Relaxed surfaces of AgPK2 (Cmcm)

Miller indices refer to the conventional cell with roughly a = 9.8 Å, b = 7.6 Å, c = 6.0 Å. A slab's termination, or an adsorbate's site, needn't be the most stable one. Unless it was free, the lattice is the bulk crystal's, which may come from another functional.

A (100) slab (6 Ag, 12 K and 6 P atoms), relaxed in r2SCAN+rVV10:
24
Lattice="5.8947 0 0 0 7.657 0 0 0 28.5856" pbc="T T F"
K 1.474 2.54 7.823
K 4.421 5.117 7.823
Ag 0 0 9.431
Ag 2.947 0 9.431
P 4.421 1.961 9.395
P 1.474 5.696 9.395
K 1.474 2.776 11.109
K 4.421 4.881 11.109
K 4.421 1.063 12.618
K 1.474 6.594 12.618
P 1.474 1.881 14.293
Ag 0 3.828 14.293
Ag 2.947 3.828 14.293
P 4.421 5.776 14.293
K 4.421 1.063 15.968
K 1.474 6.594 15.968
K 1.474 2.776 17.477
K 4.421 4.881 17.477
Ag 0 0 19.155
Ag 2.947 0 19.155
P 4.421 1.961 19.191
P 1.474 5.696 19.191
K 1.474 2.54 20.763
K 4.421 5.117 20.763

A (110) slab (6 Ag, 12 K and 6 P atoms), relaxed in r2SCAN+rVV10:
24
Lattice="5.8947 0 0 0 6.1843 0 0 0 33.2212" pbc="T T F"
K 4.421 6.059 7.962
P 4.421 2.819 9.16
K 1.474 4.189 9.428
Ag 2.95 1.472 10.592
Ag 5.892 1.472 10.592
K 4.421 4.68 11.797
P 1.474 0.204 12.062
K 1.474 3.283 13.395
K 4.421 1.064 13.787
P 4.421 4.107 15.095
K 1.474 5.885 15.454
Ag 0 2.888 16.611
Ag 2.947 2.888 16.611
K 4.421 6.075 17.767
P 1.474 1.669 18.126
K 1.474 4.713 19.434
K 4.421 2.493 19.826
P 4.421 5.573 21.159
K 1.474 1.096 21.424
Ag 0.002 4.304 22.629
Ag 2.945 4.304 22.629
K 4.421 1.588 23.793
P 1.474 2.957 24.062
K 1.474 5.902 25.26

A (310) slab (8 Ag, 16 K and 8 P atoms), relaxed in r2SCAN+rVV10:
32
Lattice="5.8947 0 0 0 12.4701 0 0 0 26.022" pbc="T T F"
K 4.421 3.331 7.124
P 4.421 7.435 8.139
K 4.421 10.498 8.154
Ag 0.034 5.634 8.639
Ag 2.913 5.634 8.639
K 1.474 0.642 9.035
K 1.474 8.503 9.007
P 1.474 3.709 9.116
P 4.421 0.188 10.586
K 4.421 3.488 10.812
K 4.421 7.732 11.282
Ag 0.012 10.911 11.442
Ag 2.936 10.911 11.442
K 1.474 5.635 11.788
K 1.474 1.671 12.096
P 1.474 9.201 12.36
P 4.421 5.417 13.662
K 4.421 0.477 13.926
K 4.421 8.983 14.234
Ag 2.959 3.708 14.58
Ag 5.883 3.708 14.58
K 1.474 6.886 14.74
K 1.474 11.131 15.21
P 1.474 1.96 15.436
P 4.421 10.91 16.906
K 4.421 1.507 16.987
K 4.421 6.116 17.015
Ag 2.981 8.984 17.383
Ag 5.861 8.984 17.383
K 1.474 4.121 17.868
P 1.474 7.184 17.883
K 1.474 11.288 18.898

A (311) slab (16 Ag, 32 K and 16 P atoms), relaxed in r2SCAN+rVV10:
64
Lattice="9.6632 0 0 -1.1244 17.0501 0 0 0 26.204" pbc="T T F"
K 6.028 5.498 7.516
Ag 8.388 16.912 7.948
K 5.309 13.401 8.448
K 2.321 9.553 8.657
K 3.017 1.352 8.852
Ag 1.173 6.575 9.125
P 3.607 6.656 9.124
P 8.46 6.586 9.22
K -0.606 12.109 9.296
Ag 0.645 15.281 9.336
K 9.379 3.479 9.365
K 6.103 8.799 9.442
P 7.866 15.15 9.414
P 3.047 15.381 9.413
K 6.567 0.463 9.541
Ag 3.019 4.648 10.35
Ag 2.43 13.272 10.425
K 6.097 5.751 11.336
K -0.519 8.778 11.394
Ag 4.265 11.289 11.439
P 1.813 11.186 11.522
P 6.7 11.405 11.452
K 0.04 0.385 11.633
P 2.35 2.742 11.715
K 5.484 14.632 11.667
Ag 4.802 2.689 11.772
P 7.223 2.644 11.962
K 2.984 7.961 11.978
K -0.079 5.202 12.185
K -0.614 13.792 12.259
K 2.374 16.637 12.255
Ag 6.08 9.482 12.876
Ag 6.617 0.738 13.328
K -0.465 10.633 13.949
K 2.524 13.478 13.945
K 3.113 5.018 14.019
K 0.05 2.259 14.226
P 5.474 7.576 14.242
Ag 7.894 7.531 14.432
P 0.684 7.478 14.489
K 6.089 12.638 14.538
K 2.994 9.835 14.571
P 0.096 16.084 14.682
K 3.552 1.442 14.81
P 4.872 15.865 14.752
Ag 7.307 15.981 14.765
K 6.6 4.469 14.868
Ag -0.521 13.998 15.779
Ag 0.015 5.572 15.854
K 6.13 9.757 16.663
K 6.593 1.421 16.762
K 3.317 6.741 16.839
P 8.525 11.889 16.791
P 3.706 12.12 16.79
Ag 1.264 11.989 16.868
K 2.515 15.161 16.908
P 4.236 3.634 16.984
Ag 1.86 3.645 17.079
P 9.09 3.564 17.08
K 0.016 8.868 17.352
K 0.712 0.667 17.547
K 6.263 13.87 17.756
Ag 3.184 10.358 18.256
K 6.668 4.722 18.688

A (100) slab (10 Ag, 20 K and 10 P atoms), relaxed in r2SCAN+rVV10 with the first 12 atoms held:
40
Lattice="5.8947 0 0 0 7.657 0 0 0 38.2991" pbc="T T F"
K 4.421 1.064 15.949
K 1.474 6.593 15.949
K 1.474 2.764 17.493
K 4.421 4.893 17.493
Ag 0 0 19.15
Ag 2.947 0 19.15
P 4.421 1.946 19.15
P 1.474 5.711 19.15
K 1.474 2.764 20.806
K 4.421 4.893 20.806
K 4.421 1.064 22.35
K 1.474 6.593 22.35
K 1.474 2.54 7.823
K 4.421 5.117 7.823
Ag 0 0 9.431
Ag 2.947 0 9.431
P 4.421 1.961 9.395
P 1.474 5.696 9.395
K 1.474 2.776 11.109
K 4.421 4.881 11.109
K 4.421 1.063 12.618
K 1.474 6.594 12.618
P 1.474 1.881 14.293
Ag 0 3.828 14.293
Ag 2.947 3.828 14.293
P 4.421 5.776 14.293
P 1.474 1.881 24.006
Ag 0 3.828 24.006
Ag 2.947 3.828 24.006
P 4.421 5.776 24.006
K 4.421 1.063 25.681
K 1.474 6.594 25.681
K 1.474 2.776 27.19
K 4.421 4.881 27.19
Ag 0 0 28.868
Ag 2.947 0 28.868
P 4.421 1.961 28.904
P 1.474 5.696 28.904
K 1.474 2.54 30.476
K 4.421 5.117 30.476
